Relaxed structures: Si/Si0.25Ge0.71875Sn0.03125 on Ge(110)

Each layer is strained to the substrate's lattice, and an alloy is one quasirandom cell.

A superlattice of the two layers (Ge46Si80Sn2), relaxed in r2SCAN:
128
Lattice="7.9903 0 0 0 11.3 0 0 0 30.9764" pbc="T T T"
Si 5.991 9.899 0.922
Si 2.005 4.287 0.987
Si 5.983 4.261 0.974
Si 4.004 5.62 0.998
Si 7.98 5.622 0.955
Si 1.998 9.929 0.959
Si 4.004 11.276 0.961
Si 7.981 11.279 0.997
Si 3.996 1.428 2.84
Si 1.995 2.801 2.84
Si 5.995 2.796 2.843
Si 3.996 7.097 2.845
Si 7.989 7.086 2.826
Si 1.995 8.468 2.834
Si 5.995 8.464 2.823
Si 7.989 1.421 2.869
Si 1.998 4.253 4.724
Si 5.992 4.255 4.721
Si 0 5.636 4.717
Si 3.994 5.638 4.724
Si 1.996 9.904 4.73
Si 5.994 9.906 4.719
Si 0.001 11.283 4.747
Si 3.994 11.283 4.727
Si 0 1.431 6.622
Si 3.995 1.43 6.614
Si 1.997 2.811 6.615
Si 5.992 2.812 6.612
Si 0 7.078 6.611
Si 3.995 7.078 6.614
Si 1.998 8.458 6.617
Si 5.992 8.459 6.609
Si 1.998 4.256 8.501
Si 5.992 4.256 8.5
Si 0 5.636 8.503
Si 3.995 5.636 8.501
Si 1.997 9.903 8.506
Si 5.993 9.903 8.502
Si -0.001 11.286 8.502
Si 3.995 11.285 8.503
Si 3.996 1.433 10.389
Si 7.989 1.434 10.38
Si 1.998 2.812 10.387
Si 5.992 2.814 10.388
Si 0 7.076 10.399
Si 3.995 7.077 10.391
Si 1.998 8.457 10.396
Si 5.992 8.458 10.396
Si 1.999 4.254 12.277
Si 5.991 4.254 12.282
Si 0.002 5.629 12.292
Si 3.993 5.633 12.279
Si 1.997 9.913 12.276
Si 5.993 9.913 12.281
Si 0.001 11.281 12.251
Si 3.994 11.284 12.273
Si 0.004 1.424 14.117
Si 1.994 2.789 14.143
Si 5.996 2.777 14.142
Si 3.992 7.116 14.133
Si 3.991 1.426 14.154
Si 0.003 7.103 14.158
Si 1.994 8.472 14.164
Si 5.996 8.451 14.155
Ge 0.026 11.282 16.044
Ge 2.001 4.248 16.068
Ge 5.987 4.242 16.055
Ge 4 5.674 16.052
Ge 7.982 5.696 16.122
Ge 5.999 9.835 16.138
Si 1.994 9.853 16.092
Ge 3.971 11.268 16.09
Ge 0.001 1.486 17.968
Ge 4.001 1.397 18.085
Ge 2.019 2.862 18.079
Ge 5.976 2.863 18.067
Ge 4.025 7.027 18.091
Si 7.959 7.06 18.125
Ge 1.986 8.429 18.057
Si 5.999 8.428 18.121
Ge 1.993 4.307 20.068
Ge 5.997 4.266 20.098
Si 4.004 5.656 20.076
Si 7.98 5.681 20.058
Ge 2.08 9.817 20.066
Si 5.908 9.753 20.076
Ge 4.038 11.256 20.069
Sn 7.949 11.273 20.05
Ge 4.023 7.052 22.043
Ge 7.961 7.076 22.03
Si 5.976 8.457 22.044
Ge 4.029 1.42 22.053
Ge 7.96 1.499 22.127
Ge 2.01 2.857 22.056
Si 5.984 2.854 22.069
Ge 2.012 8.461 22.085
Ge 5.978 4.242 24.019
Ge 2.008 4.277 24.045
Ge 4.009 5.66 24.039
Ge 5.997 9.828 24.045
Si 1.995 9.877 24.036
Ge 0.018 11.276 24.035
Ge 3.98 11.26 24.04
Ge 7.971 5.681 24.062
Ge 4.002 1.392 26.031
Ge 0.001 1.472 25.958
Ge 5.98 2.846 26.017
Ge 2.017 2.851 26.028
Ge 4.025 7.049 26.04
Si 7.957 7.07 26.045
Ge 1.983 8.442 25.988
Si 6.002 8.436 26.04
Ge 1.993 4.309 28.009
Ge 5.998 4.27 28.031
Si 4.006 5.663 28.016
Si 7.978 5.689 27.977
Si 5.909 9.748 28.005
Ge 2.079 9.809 28.013
Ge 4.038 11.256 28.017
Sn 7.95 11.275 28.05
Ge 4.034 1.425 30.004
Ge 2.016 2.88 30.017
Si 5.98 2.89 30.029
Ge 4.029 7.017 30.016
Ge 7.957 7.052 29.974
Ge 2.017 8.445 30.027
Si 5.972 8.467 29.987
Ge 7.957 1.514 30.127
